Relaxed structures from a DFT study of these cases:
- MoCl5 adsorbed on a full inhibitor layer of aniline (bound by aniline + OH* → C6H6N* + H2O; 3.9 per nm²) on amorphous Ta2O5 with 4.7 OH per nm²
- the reaction [C6H6N]* + MoCl5 → Cl* + [C6H6N]MoCl4* at a full inhibitor layer of aniline (bound by aniline + OH* → C6H6N* + H2O; 3.9 per nm²) on amorphous Ta2O5 with 4.7 OH per nm²
- the reaction MoCl5 → MoCl4* + Cl* at a full inhibitor layer of aniline (bound by aniline + OH* → C6H6N* + H2O; 3.9 per nm²) on amorphous Ta2O5 with 4.7 OH per nm²
- MoCl5 adsorbed on a full inhibitor layer of aniline (bound by aniline + OH* → C6H6N* + H2O; 3.9 per nm²), less one molecule per cell, on amorphous Ta2O5 with 4.7 OH per nm²
- the reaction [C6H6N]* + MoCl5 → Cl* + [C6H6N]MoCl4 at a full inhibitor layer of aniline (bound by aniline + OH* → C6H6N* + H2O; 3.9 per nm²), less one molecule per cell, on amorphous Ta2O5 with 4.7 OH per nm²
- the reaction MoCl5 → MoCl4* + Cl* at a full inhibitor layer of aniline (bound by aniline + OH* → C6H6N* + H2O; 3.9 per nm²), less one molecule per cell, on amorphous Ta2O5 with 4.7 OH per nm²
- the reaction O-H* + MoCl5 → O-MoCl4* + HCl at a full inhibitor layer of aniline (bound by aniline + OH* → C6H6N* + H2O; 3.9 per nm²), less one molecule per cell, on amorphous Ta2O5 with 4.7 OH per nm²

They can include metastable forms and reference structures, such as a clean host or a free molecule. Learned potentials proposed many of the starting structures, and made any amorphous part.

A slab (C30H37N5O61Ta24), relaxed in r2SCAN+rVV10 with the first 49 atoms held:
157
Lattice="11.1278 0 0 -0.443 11.4116 0 0 0 30" pbc="T T F"
H 3.724 9.519 6
H 2.882 7.387 6.176
O 2.842 9.295 6.318
O 2.924 6.495 6.567
H 0.595 9.244 6.573
H 1.854 0.684 7.546
O 0.745 9.534 7.479
H 6.773 5.905 7.679
O 9.882 7.999 7.74
O 7.698 6.181 7.752
O 4.599 10.291 7.785
O 2.536 0.328 8.125
O 4.84 5.154 8.054
Ta 2.679 9.712 8.248
Ta 3.183 6.081 8.387
O 7.596 0.341 8.471
O 9.711 10.951 8.577
H 5.228 4.593 8.747
O 1.61 5.16 8.701
O 10.525 2.332 8.774
O 10.202 5.142 8.752
Ta 9.133 6.652 8.841
O 3.209 7.957 8.753
Ta 5.841 0.005 9.033
O 1.934 2.64 8.963
Ta 10.502 9.309 9.037
O 4.866 1.625 9.154
Ta 9.224 1.087 9.33
Ta 0.371 3.85 9.551
O 7.918 2.576 9.663
O 1.227 9.525 9.707
Ta 3.028 1.444 9.814
O 8.508 8.423 9.819
O 3.427 10.754 9.916
O -0.254 7.551 10.129
O 3.652 5.793 10.381
O 8.093 5.995 10.474
O 5.946 4.169 10.618
O 5.814 10.594 10.649
Ta 7.89 4.029 10.814
O 9.86 3.814 10.904
O 9.649 0.663 11.041
O 5.704 8.032 10.97
O 10.435 9.963 11.014
O 1.763 1.004 11.234
O 3.557 2.826 11.165
O 1.224 3.877 11.188
Ta 7.494 7.897 11.373
O 2.809 8.551 11.393
Ta 4.325 4.608 11.554
Ta 0.823 8.418 11.564
Ta 4.367 9.52 11.556
Ta -0.267 11.359 12.284
O 1.361 6.811 12.498
O 7.622 9.366 12.548
O 3.806 11.188 12.511
O -0.065 1.987 12.579
O 8.012 3.486 12.573
Ta 1.933 2.696 12.698
O 1.01 9.978 12.729
O 10.287 8.067 12.758
Ta 10.083 3.614 12.935
O 2.912 4.635 12.937
O 5.393 5.466 12.92
O 9.964 5.451 12.955
O 7.73 6.81 13.003
O 4.84 8.919 13.258
O 3.546 2.326 13.682
O 9.6 10.943 13.66
O 1.638 0.863 13.775
H 7.962 1.312 13.761
O 0.77 3.927 13.786
Ta 3.511 0.393 14.07
O 7.513 0.521 14.08
Ta 1.845 5.857 14.115
Ta 9.71 6.984 14.112
Ta 6.545 5.912 14.334
Ta 8.018 10.09 14.31
O 9.374 3.136 14.689
O 2.948 7.347 14.678
O 0.2 6.511 14.984
O 8.731 8.465 14.975
O 3.081 10.126 15.035
O 8.393 5.679 15.145
Ta 4.257 8.625 15.096
H 3.329 4.004 15.234
O 4.925 0.896 15.318
H 10.625 1.019 15.264
O 6.379 4.281 15.327
O 5.723 7.219 15.281
O 6.16 9.975 15.272
N 2.745 4.752 15.604
Ta 8.142 3.772 15.917
Ta 6.575 0.396 16.065
C 10.627 1.02 16.342
O 7.434 2.055 16.375
N 8.257 10.896 16.368
H 1.13 2.403 16.461
H 1.639 9.113 16.586
C 9.703 0.239 17.036
C 0.43 1.795 17.027
C 2.819 4.777 16.981
H 8.016 10.109 16.969
H 4.315 3.232 17.095
N 4.21 8.599 17.141
H 1.332 6.317 17.222
N 8.99 4.307 17.613
H 5.059 8.276 17.596
C 1.877 9.091 17.642
C 3.688 3.91 17.669
C 2.005 5.64 17.735
H 9.969 4.115 17.814
N 5.959 0.125 17.938
H 4.81 10.798 17.976
C 3.193 8.829 18.06
H 6.452 4.567 18.249
H -0.126 9.53 18.213
C 8.435 5.418 18.268
C 9.752 0.239 18.436
C 0.469 1.799 18.418
C 7.051 5.446 18.469
H 10.281 6.509 18.475
C 9.208 6.525 18.635
C 0.873 9.31 18.57
H 7.76 1.97 18.702
H 1.203 2.4 18.942
C 6.44 6.576 18.997
H 8.584 11.061 18.99
C 10.687 1.008 19.116
C 3.744 3.915 19.054
C 2.069 5.636 19.121
C 5.996 0.819 19.156
H 5.367 6.558 19.155
C 8.591 7.642 19.176
C 7.207 7.682 19.348
C 6.987 1.77 19.429
C 3.445 8.782 19.441
H 9.198 8.493 19.464
H 4.421 3.239 19.563
H 1.445 6.325 19.68
C 2.937 4.778 19.792
H 4.453 8.581 19.789
H 6.745 8.563 19.779
C 1.135 9.265 19.937
H 3.779 11.28 19.913
C 5.011 0.579 20.124
H 10.7 0.993 20.2
C 2.43 8.992 20.363
C 6.989 2.45 20.639
H 0.346 9.443 20.657
H 7.764 3.185 20.825
H 2.986 4.781 20.874
C 5.03 1.257 21.334
H 2.659 8.947 21.422
C 6.019 2.198 21.603
H 4.255 1.056 22.064
H 6.03 2.73 22.546

A slab (C30Cl5H37MoN5O61Ta24, net moment 1 μB), relaxed in r2SCAN+rVV10 with the first 49 atoms held:
163
Lattice="11.1278 0 0 -0.443 11.4116 0 0 0 32.5" pbc="T T F"
H 3.724 9.519 6
H 2.882 7.387 6.176
O 2.842 9.295 6.318
O 2.924 6.495 6.567
H 0.595 9.244 6.573
H 1.854 0.684 7.546
O 0.745 9.534 7.479
H 6.773 5.905 7.679
O 9.882 7.999 7.74
O 7.698 6.181 7.752
O 4.599 10.291 7.785
O 2.536 0.328 8.125
O 4.84 5.154 8.054
Ta 2.679 9.712 8.248
Ta 3.183 6.081 8.387
O 7.596 0.341 8.471
O 9.711 10.951 8.577
H 5.228 4.593 8.747
O 1.61 5.16 8.701
O 10.525 2.332 8.774
O 10.202 5.142 8.752
Ta 9.133 6.652 8.841
O 3.209 7.957 8.753
Ta 5.841 0.005 9.033
O 1.934 2.64 8.963
Ta 10.502 9.309 9.037
O 4.866 1.625 9.154
Ta 9.224 1.087 9.33
Ta 0.371 3.85 9.551
O 7.918 2.576 9.663
O 1.227 9.525 9.707
Ta 3.028 1.444 9.814
O 8.508 8.423 9.819
O 3.427 10.754 9.916
O -0.254 7.551 10.129
O 3.652 5.793 10.381
O 8.093 5.995 10.474
O 5.946 4.169 10.618
O 5.814 10.594 10.649
Ta 7.89 4.029 10.814
O 9.86 3.814 10.904
O 9.649 0.663 11.041
O 5.704 8.032 10.97
O 10.435 9.963 11.014
O 1.763 1.004 11.234
O 3.557 2.826 11.165
O 1.224 3.877 11.188
Ta 7.494 7.897 11.373
O 2.809 8.551 11.393
Ta 0.821 8.475 11.535
Ta 4.37 9.522 11.536
Ta 4.33 4.594 11.551
Ta -0.293 11.388 12.294
O 1.366 6.816 12.479
O 7.61 9.36 12.541
O 3.796 11.208 12.476
O 11.017 2.017 12.622
O 7.988 3.489 12.583
Ta 1.892 2.719 12.704
O 10.303 8.072 12.733
O 1.003 9.994 12.722
O 2.917 4.651 12.93
O 9.999 5.456 12.924
O 5.426 5.35 12.983
O 7.739 6.802 13.002
Ta 10.009 3.618 13.061
O 4.832 8.924 13.222
O 9.573 10.923 13.642
O 1.606 0.853 13.74
H 7.912 1.276 13.689
O 3.497 2.331 13.704
O 0.793 3.951 13.832
Ta 3.483 0.373 14.033
O 7.479 0.474 14.003
Ta 1.853 5.928 14.032
Ta 9.727 6.98 14.081
Ta 7.992 10.058 14.307
Ta 6.589 5.877 14.363
O 3.075 7.246 14.631
O 9.297 3.328 14.786
O 0.233 6.549 14.958
O 8.76 8.462 14.972
O 3.101 10.099 14.959
H 3.415 3.926 15.126
O 8.448 5.699 15.141
Ta 4.359 8.655 15.103
O 4.938 0.89 15.25
H 10.553 1.035 15.19
O 6.134 9.944 15.247
O 5.795 7.237 15.263
O 6.416 4.403 15.575
N 2.845 4.633 15.6
Ta 6.617 0.492 15.989
H 1.518 8.632 16.022
C 10.732 0.813 16.227
H 1.452 1.878 16.25
O 7.549 2.092 16.178
Ta 8.165 3.942 16.258
N 8.201 10.898 16.356
C 0.762 1.278 16.836
H 4.314 2.834 16.823
C 2.919 4.492 16.921
C 9.809 0.062 16.955
H 7.916 10.118 16.951
N 3.988 8.607 17.087
C 1.55 8.707 17.099
H 10.555 8.728 17.256
H 1.547 6.114 17.362
C 3.739 3.467 17.491
Cl 10.27 3.898 17.533
H 9.103 6.217 17.472
H 4.435 11.215 17.56
H 4.751 8.399 17.728
N 5.808 0.165 17.789
C 2.177 5.343 17.789
N 8.273 5.693 17.75
C 0.363 8.743 17.808
C 2.781 8.736 17.775
H 5.582 5.422 18.125
C 1.005 1.05 18.183
C 9.619 11.246 18.308
C 7.385 6.575 18.404
Cl 7.107 3.297 18.538
C 6.04 6.258 18.635
H 1.891 1.451 18.659
H 8.965 7.976 18.786
C 0.072 0.338 18.919
C 3.8 3.311 18.853
H 8.927 10.637 18.879
C 7.936 7.722 19.006
C 2.26 5.173 19.15
C 5.898 0.237 19.182
C 0.363 8.827 19.195
C 2.763 8.842 19.171
H 7.994 0.704 19.256
H 4.423 2.539 19.286
H 3.347 11.325 19.457
Mo 8.765 4.736 19.643
C 5.341 6.967 19.594
C 3.06 4.158 19.691
H 3.699 8.912 19.701
C 7.103 0.507 19.835
H 1.685 5.815 19.802
H 4.323 6.679 19.819
H 10.567 8.862 19.754
C 7.213 8.444 19.938
C 1.57 8.881 19.873
C 4.739 0.081 19.954
H 0.235 0.155 19.974
C 5.931 8.031 20.275
H 7.658 9.294 20.438
Cl 9.8 2.891 20.544
Cl 10.408 6.172 20.46
H 3.113 4.029 20.765
H 1.585 8.953 20.955
H 5.39 8.555 21.054
C 7.15 0.575 21.219
C 4.793 0.147 21.338
Cl 7.411 5.094 21.453
H 8.093 0.807 21.699
H 3.882 0.023 21.913
C 6.003 0.383 21.982
H 6.049 0.443 23.062

A slab (C24Cl5H32MoN4O62Ta24, net moment 1 μB), relaxed in r2SCAN+rVV10 with the first 49 atoms held:
152
Lattice="11.1278 0 0 -0.443 11.4116 0 0 0 30" pbc="T T F"
H 3.724 9.519 6
H 2.882 7.387 6.176
O 2.842 9.295 6.318
O 2.924 6.495 6.567
H 0.595 9.244 6.573
H 1.854 0.684 7.546
O 0.745 9.534 7.479
H 6.773 5.905 7.679
O 9.882 7.999 7.74
O 7.698 6.181 7.752
O 4.599 10.291 7.785
O 2.536 0.328 8.125
O 4.84 5.154 8.054
Ta 2.679 9.712 8.248
Ta 3.183 6.081 8.387
O 7.596 0.341 8.471
O 9.711 10.951 8.577
H 5.228 4.593 8.747
O 1.61 5.16 8.701
O 10.525 2.332 8.774
O 10.202 5.142 8.752
Ta 9.133 6.652 8.841
O 3.209 7.957 8.753
Ta 5.841 0.005 9.033
O 1.934 2.64 8.963
Ta 10.502 9.309 9.037
O 4.866 1.625 9.154
Ta 9.224 1.087 9.33
Ta 0.371 3.85 9.551
O 7.918 2.576 9.663
O 1.227 9.525 9.707
Ta 3.028 1.444 9.814
O 8.508 8.423 9.819
O 3.427 10.754 9.916
O -0.254 7.551 10.129
O 3.652 5.793 10.381
O 8.093 5.995 10.474
O 5.946 4.169 10.618
O 5.814 10.594 10.649
Ta 7.89 4.029 10.814
O 9.86 3.814 10.904
O 9.649 0.663 11.041
O 5.704 8.032 10.97
O 10.435 9.963 11.014
O 1.763 1.004 11.234
O 3.557 2.826 11.165
O 1.224 3.877 11.188
Ta 7.494 7.897 11.373
O 2.809 8.551 11.393
Ta 4.33 4.607 11.549
Ta 0.822 8.451 11.547
Ta 4.374 9.514 11.562
Ta -0.28 11.37 12.29
O 1.36 6.794 12.471
O 7.628 9.362 12.546
O 3.816 11.174 12.538
O -0.059 1.996 12.584
O 8.001 3.514 12.581
Ta 1.94 2.691 12.698
O 1.008 9.984 12.723
O 10.308 8.056 12.76
O 2.928 4.617 12.946
O 5.396 5.477 12.908
Ta 10.064 3.602 12.97
O 9.992 5.44 12.96
O 7.748 6.806 12.994
O 4.828 8.876 13.246
O 3.556 2.304 13.682
O 9.595 10.946 13.65
O 1.639 0.854 13.778
O 0.792 3.926 13.806
H 8.065 1.316 13.933
Ta 1.811 5.869 14.045
Ta 3.509 0.38 14.091
O 7.535 0.535 14.135
Ta 9.706 6.978 14.109
Ta 6.557 5.913 14.318
Ta 8.012 10.076 14.326
O 2.992 7.244 14.641
O 9.363 3.11 14.694
O 0.207 6.521 14.97
O 8.733 8.451 14.975
O 3.076 10.073 15.023
O 8.389 5.655 15.129
Ta 4.258 8.598 15.101
O 6.161 9.945 15.204
H 10.717 0.924 15.267
H 3.406 4.017 15.295
O 6.339 4.295 15.328
O 5.748 7.21 15.286
O 4.897 0.867 15.374
N 2.76 4.723 15.651
Ta 8.077 3.747 15.928
Ta 6.567 0.348 16.08
C 10.647 1.006 16.339
O 7.415 2.05 16.398
N 8.269 10.881 16.363
H 1.146 2.392 16.455
H 1.662 9.332 16.786
C 9.674 0.286 17.032
C 0.409 1.83 17.021
C 2.949 4.946 16.964
H 8.062 10.099 16.985
H 4.681 3.66 17.111
N 4.191 8.508 17.124
H 1.236 6.258 17.169
H 6.98 6.273 17.431
H 5.017 8.093 17.545
N 8.828 4.342 17.638
C 4.034 4.338 17.658
C 2.076 5.806 17.683
C 2.003 9.33 17.814
O 5.69 11.297 17.791
H 9.434 3.649 18.086
C 7.797 6.502 18.108
C 3.315 8.936 18.117
C 8.804 5.559 18.336
C 9.617 0.409 18.425
C 0.355 1.944 18.407
H 7.028 8.445 18.605
H 0.119 9.978 18.579
C 7.818 7.719 18.776
C 1.13 9.681 18.83
H 5.822 11.146 18.768
H 1.065 2.57 18.936
C 4.269 4.637 18.978
C 2.304 6.061 19.014
H 8.405 11.294 18.982
C 10.515 1.223 19.103
C 9.803 5.845 19.272
H 5.115 4.205 19.497
H 10.577 5.109 19.463
H 1.642 6.731 19.549
C 3.715 8.906 19.461
C 3.408 5.501 19.67
C 8.821 8.009 19.695
H 4.726 8.6 19.71
C 9.806 7.058 19.944
Cl 3.957 1.187 20.143
H 10.448 1.298 20.182
H 8.814 8.95 20.229
C 1.535 9.648 20.164
Cl 7.447 2.688 20.358
C 2.834 9.261 20.472
Cl 6.311 10.88 20.647
H 3.603 5.726 20.71
H 10.581 7.263 20.672
H 0.847 9.934 20.951
Mo 5.764 1.596 21.42
H 3.174 9.245 21.5
Cl 4.877 3.592 22.225
Cl 5.976 0.769 23.501

A slab (C24Cl5H32MoN4O62Ta24, net moment 1 μB), relaxed in r2SCAN+rVV10 with the first 49 atoms held:
152
Lattice="11.1278 0 0 -0.443 11.4116 0 0 0 30" pbc="T T F"
H 3.724 9.519 6
H 2.882 7.387 6.176
O 2.842 9.295 6.318
O 2.924 6.495 6.567
H 0.595 9.244 6.573
H 1.854 0.684 7.546
O 0.745 9.534 7.479
H 6.773 5.905 7.679
O 9.882 7.999 7.74
O 7.698 6.181 7.752
O 4.599 10.291 7.785
O 2.536 0.328 8.125
O 4.84 5.154 8.054
Ta 2.679 9.712 8.248
Ta 3.183 6.081 8.387
O 7.596 0.341 8.471
O 9.711 10.951 8.577
H 5.228 4.593 8.747
O 1.61 5.16 8.701
O 10.525 2.332 8.774
O 10.202 5.142 8.752
Ta 9.133 6.652 8.841
O 3.209 7.957 8.753
Ta 5.841 0.005 9.033
O 1.934 2.64 8.963
Ta 10.502 9.309 9.037
O 4.866 1.625 9.154
Ta 9.224 1.087 9.33
Ta 0.371 3.85 9.551
O 7.918 2.576 9.663
O 1.227 9.525 9.707
Ta 3.028 1.444 9.814
O 8.508 8.423 9.819
O 3.427 10.754 9.916
O -0.254 7.551 10.129
O 3.652 5.793 10.381
O 8.093 5.995 10.474
O 5.946 4.169 10.618
O 5.814 10.594 10.649
Ta 7.89 4.029 10.814
O 9.86 3.814 10.904
O 9.649 0.663 11.041
O 5.704 8.032 10.97
O 10.435 9.963 11.014
O 1.763 1.004 11.234
O 3.557 2.826 11.165
O 1.224 3.877 11.188
Ta 7.494 7.897 11.373
O 2.809 8.551 11.393
Ta 4.33 4.606 11.549
Ta 0.821 8.45 11.546
Ta 4.374 9.513 11.56
Ta -0.276 11.372 12.288
O 1.36 6.796 12.464
O 7.625 9.366 12.541
O 3.809 11.176 12.533
O -0.058 1.996 12.583
O 8 3.507 12.58
Ta 1.936 2.696 12.7
O 1.007 9.984 12.725
O 10.303 8.056 12.753
O 5.397 5.472 12.909
Ta 10.066 3.604 12.973
O 2.93 4.622 12.95
O 9.988 5.442 12.956
O 7.742 6.808 12.993
O 4.828 8.886 13.248
O 3.552 2.308 13.684
O 9.596 10.949 13.654
O 1.638 0.855 13.779
H 7.991 1.304 13.835
O 0.794 3.928 13.806
Ta 1.826 5.887 14.044
Ta 3.51 0.385 14.086
O 7.506 0.513 14.097
Ta 9.704 6.981 14.106
Ta 6.554 5.91 14.321
Ta 8.012 10.086 14.312
O 3.006 7.255 14.633
O 9.368 3.116 14.695
O 0.213 6.531 14.958
O 8.73 8.457 14.965
O 3.088 10.086 15.039
O 8.387 5.653 15.119
Ta 4.277 8.616 15.11
O 6.149 9.94 15.223
H 10.72 0.911 15.314
H 3.333 3.97 15.348
O 6.333 4.302 15.347
O 5.75 7.211 15.287
O 4.912 0.883 15.352
N 2.737 4.734 15.67
Ta 8.076 3.744 15.927
Ta 6.558 0.343 16.09
C 10.629 0.987 16.386
O 7.423 2.04 16.383
N 8.237 10.877 16.363
H 1.133 2.362 16.55
H 1.722 9.474 16.872
C 2.842 4.924 16.997
H 8.027 10.08 16.966
C 9.639 0.269 17.056
C 0.378 1.802 17.095
H 1.354 6.498 17.063
N 4.203 8.497 17.135
H 4.337 3.378 17.294
H 7.055 6.332 17.37
H 5.019 8.037 17.532
N 8.859 4.357 17.614
C 2.051 5.909 17.646
C 3.74 4.144 17.783
O 5.607 11.327 17.796
C 2.078 9.415 17.893
H 9.461 3.662 18.064
C 7.858 6.537 18.069
C 3.37 8.938 18.157
C 8.837 5.569 18.318
C 9.553 0.379 18.448
C 0.291 1.91 18.479
H 7.127 8.5 18.542
H 5.511 0.162 18.599
C 7.895 7.755 18.735
H 0.247 10.143 18.715
C 1.244 9.779 18.938
H 0.992 2.529 19.027
C 2.172 6.113 18.999
H 8.328 11.253 18.976
C 3.85 4.363 19.137
C 10.434 1.189 19.153
C 9.814 5.827 19.285
H 10.56 5.069 19.5
H 1.576 6.88 19.476
C 3.791 8.838 19.493
H 4.532 3.761 19.721
C 8.887 8.021 19.673
H 4.789 8.468 19.708
Cl 7.187 2.815 19.807
C 3.073 5.351 19.755
C 9.835 7.042 19.953
Cl 4.509 0.981 20.085
H 10.337 1.264 20.23
H 8.905 8.967 20.2
C 1.67 9.677 20.261
C 2.949 9.206 20.53
H 10.596 7.227 20.701
H 3.167 5.524 20.819
H 1.015 9.977 21.07
Cl 6.551 10.516 21.097
Mo 6.558 1.316 21.384
H 3.304 9.14 21.552
Cl 8.554 1.621 22.541
Cl 5.288 2.06 23.076

A slab (C24Cl5H32MoN4O62Ta24, net moment 1 μB), relaxed in r2SCAN+rVV10 with the first 49 atoms held:
152
Lattice="11.1278 0 0 -0.443 11.4116 0 0 0 30" pbc="T T F"
H 3.724 9.519 6
H 2.882 7.387 6.176
O 2.842 9.295 6.318
O 2.924 6.495 6.567
H 0.595 9.244 6.573
H 1.854 0.684 7.546
O 0.745 9.534 7.479
H 6.773 5.905 7.679
O 9.882 7.999 7.74
O 7.698 6.181 7.752
O 4.599 10.291 7.785
O 2.536 0.328 8.125
O 4.84 5.154 8.054
Ta 2.679 9.712 8.248
Ta 3.183 6.081 8.387
O 7.596 0.341 8.471
O 9.711 10.951 8.577
H 5.228 4.593 8.747
O 1.61 5.16 8.701
O 10.525 2.332 8.774
O 10.202 5.142 8.752
Ta 9.133 6.652 8.841
O 3.209 7.957 8.753
Ta 5.841 0.005 9.033
O 1.934 2.64 8.963
Ta 10.502 9.309 9.037
O 4.866 1.625 9.154
Ta 9.224 1.087 9.33
Ta 0.371 3.85 9.551
O 7.918 2.576 9.663
O 1.227 9.525 9.707
Ta 3.028 1.444 9.814
O 8.508 8.423 9.819
O 3.427 10.754 9.916
O -0.254 7.551 10.129
O 3.652 5.793 10.381
O 8.093 5.995 10.474
O 5.946 4.169 10.618
O 5.814 10.594 10.649
Ta 7.89 4.029 10.814
O 9.86 3.814 10.904
O 9.649 0.663 11.041
O 5.704 8.032 10.97
O 10.435 9.963 11.014
O 1.763 1.004 11.234
O 3.557 2.826 11.165
O 1.224 3.877 11.188
Ta 7.494 7.897 11.373
O 2.809 8.551 11.393
Ta 0.822 8.451 11.548
Ta 4.33 4.608 11.55
Ta 4.374 9.514 11.562
Ta -0.28 11.372 12.289
O 1.359 6.792 12.472
O 7.629 9.362 12.545
O 3.815 11.172 12.537
O -0.058 1.996 12.583
O 8.001 3.51 12.58
Ta 1.94 2.692 12.699
O 1.008 9.984 12.723
O 10.307 8.056 12.76
O 2.93 4.615 12.948
O 5.394 5.482 12.906
Ta 10.064 3.602 12.971
O 9.989 5.44 12.96
O 7.747 6.807 12.994
O 4.829 8.875 13.246
O 3.556 2.301 13.679
O 9.595 10.948 13.65
O 1.636 0.855 13.779
O 0.792 3.926 13.807
H 8.05 1.315 13.92
Ta 1.808 5.868 14.045
Ta 3.507 0.378 14.09
O 7.526 0.532 14.129
Ta 9.703 6.979 14.109
Ta 6.555 5.915 14.319
Ta 8.012 10.078 14.325
O 2.992 7.242 14.637
O 9.365 3.111 14.696
O 0.204 6.52 14.968
O 8.731 8.452 14.974
O 3.073 10.07 15.017
O 8.385 5.655 15.129
Ta 4.257 8.597 15.099
O 6.159 9.942 15.204
H 10.739 0.907 15.278
H 3.409 4.028 15.316
O 6.335 4.293 15.318
O 5.742 7.206 15.292
O 4.89 0.864 15.375
N 2.755 4.73 15.662
Ta 8.072 3.746 15.925
Ta 6.562 0.345 16.078
C 10.651 1.003 16.348
O 7.409 2.049 16.391
N 8.267 10.883 16.359
H 1.151 2.388 16.475
H 1.655 9.364 16.782
C 9.665 0.295 17.033
C 0.403 1.834 17.035
C 2.949 4.981 16.971
H 8.06 10.101 16.982
H 4.71 3.735 17.129
N 4.175 8.516 17.123
H 1.205 6.252 17.168
H 6.949 6.264 17.435
H 4.993 8.089 17.549
N 8.807 4.343 17.641
C 4.053 4.411 17.667
C 2.063 5.832 17.682
C 1.999 9.373 17.808
O 5.692 11.295 17.789
H 9.408 3.653 18.096
C 7.773 6.505 18.098
C 3.308 8.968 18.112
C 8.786 5.568 18.326
C 9.583 0.435 18.424
C 0.325 1.965 18.418
H 7.004 8.453 18.577
H 0.124 10.052 18.569
C 7.798 7.731 18.75
C 1.133 9.746 18.822
H 5.812 11.165 18.771
H 1.026 2.598 18.951
C 4.294 4.742 18.979
C 2.296 6.118 19.005
H 8.361 11.329 18.974
C 10.471 1.256 19.107
C 9.795 5.869 19.246
H 10.574 5.138 19.437
H 5.154 4.337 19.497
H 1.623 6.782 19.534
C 3.71 8.95 19.456
C 3.421 5.6 19.661
C 8.811 8.035 19.652
H 4.719 8.638 19.706
C 9.801 7.091 19.903
Cl 3.956 1.248 20.035
H 10.385 1.345 20.184
H 8.808 8.984 20.175
C 1.541 9.724 20.155
Cl 7.427 2.749 20.445
C 2.835 9.326 20.464
H 10.584 7.308 20.62
H 3.618 5.851 20.694
Cl 6.285 10.937 20.652
H 0.858 10.028 20.94
Mo 5.696 1.64 21.406
H 3.178 9.319 21.492
Cl 4.768 3.622 22.196
Cl 5.803 0.778 23.481

A slab (C24H32N4O62Ta24), relaxed in r2SCAN+rVV10 with the first 49 atoms held:
146
Lattice="11.1278 0 0 -0.443 11.4116 0 0 0 30" pbc="T T F"
H 3.724 9.519 6
H 2.882 7.387 6.176
O 2.842 9.295 6.318
O 2.924 6.495 6.567
H 0.595 9.244 6.573
H 1.854 0.684 7.546
O 0.745 9.534 7.479
H 6.773 5.905 7.679
O 9.882 7.999 7.74
O 7.698 6.181 7.752
O 4.599 10.291 7.785
O 2.536 0.328 8.125
O 4.84 5.154 8.054
Ta 2.679 9.712 8.248
Ta 3.183 6.081 8.387
O 7.596 0.341 8.471
O 9.711 10.951 8.577
H 5.228 4.593 8.747
O 1.61 5.16 8.701
O 10.525 2.332 8.774
O 10.202 5.142 8.752
Ta 9.133 6.652 8.841
O 3.209 7.957 8.753
Ta 5.841 0.005 9.033
O 1.934 2.64 8.963
Ta 10.502 9.309 9.037
O 4.866 1.625 9.154
Ta 9.224 1.087 9.33
Ta 0.371 3.85 9.551
O 7.918 2.576 9.663
O 1.227 9.525 9.707
Ta 3.028 1.444 9.814
O 8.508 8.423 9.819
O 3.427 10.754 9.916
O -0.254 7.551 10.129
O 3.652 5.793 10.381
O 8.093 5.995 10.474
O 5.946 4.169 10.618
O 5.814 10.594 10.649
Ta 7.89 4.029 10.814
O 9.86 3.814 10.904
O 9.649 0.663 11.041
O 5.704 8.032 10.97
O 10.435 9.963 11.014
O 1.763 1.004 11.234
O 3.557 2.826 11.165
O 1.224 3.877 11.188
Ta 7.494 7.897 11.373
O 2.809 8.551 11.393
Ta 4.325 4.609 11.552
Ta 0.819 8.412 11.568
Ta 4.367 9.516 11.552
Ta -0.265 11.358 12.277
O 1.36 6.806 12.499
O 7.631 9.369 12.546
O 3.812 11.186 12.521
O -0.055 1.99 12.581
O 8.001 3.492 12.574
Ta 1.933 2.699 12.693
O 1.007 9.972 12.728
O 10.28 8.054 12.76
O 2.91 4.622 12.932
O 5.378 5.498 12.907
Ta 10.066 3.596 12.96
O 9.967 5.435 12.972
O 7.724 6.813 13
O 4.83 8.906 13.255
O 3.555 2.322 13.686
O 9.611 10.957 13.656
O 1.649 0.854 13.778
O 0.778 3.918 13.8
H 8.029 1.326 13.858
Ta 3.516 0.399 14.073
O 7.53 0.539 14.111
Ta 1.833 5.839 14.113
Ta 9.71 6.972 14.121
Ta 6.53 5.93 14.323
Ta 8.035 10.081 14.312
O 9.353 3.111 14.691
O 2.934 7.327 14.673
O 0.196 6.511 14.99
O 8.738 8.462 14.982
O 3.092 10.124 15.036
O 8.364 5.668 15.132
Ta 4.237 8.609 15.084
O 6.196 9.97 15.216
H 10.817 0.862 15.298
H 3.238 3.948 15.255
O 6.327 4.288 15.293
O 5.706 7.217 15.303
O 4.927 0.891 15.364
N 2.756 4.77 15.615
Ta 8.064 3.758 15.902
Ta 6.58 0.366 16.056
C 10.684 1.022 16.356
O 7.42 2.06 16.408
N 8.285 10.926 16.364
H 1.179 2.416 16.473
H 1.702 9.478 16.839
C 9.66 0.359 17.033
C 0.405 1.895 17.029
H 4.457 3.31 17.01
C 3.055 4.942 16.952
H 8.084 10.142 16.986
N 4.22 8.618 17.124
H 1.713 6.603 17.243
H 5.019 8.152 17.542
C 3.98 4.094 17.59
N 8.828 4.376 17.606
C 2.438 5.947 17.713
H 6.866 6.174 17.68
C 2.126 9.65 17.82
O 5.68 11.34 17.812
H 9.51 3.735 18.017
C 8.911 5.674 18.133
C 7.815 6.539 18.064
C 3.435 9.218 18.095
H 4.987 10.92 18.345
C 9.516 0.589 18.409
C 0.265 2.113 18.396
H 7.086 8.521 18.437
C 7.939 7.851 18.502
H 0.368 10.607 18.552
H -0.163 5.464 18.733
C 10.11 6.131 18.688
C 1.371 10.277 18.797
H 8.697 0.114 18.939
H 0.944 2.781 18.915
C 4.288 4.262 18.931
C 9.139 8.311 19.032
C 10.375 1.45 19.081
C 2.751 6.101 19.056
C 10.219 7.439 19.133
H 5.007 3.598 19.398
H 9.236 9.334 19.374
C 3.928 9.403 19.402
H 0.03 7.79 19.543
H 2.272 6.892 19.623
C 3.678 5.269 19.676
H 4.914 9.019 19.651
H 10.243 1.609 20.146
C 1.877 10.477 20.079
C 3.156 10.023 20.377
H 3.918 5.4 20.724
H 1.278 10.971 20.833
H 3.561 10.148 21.375
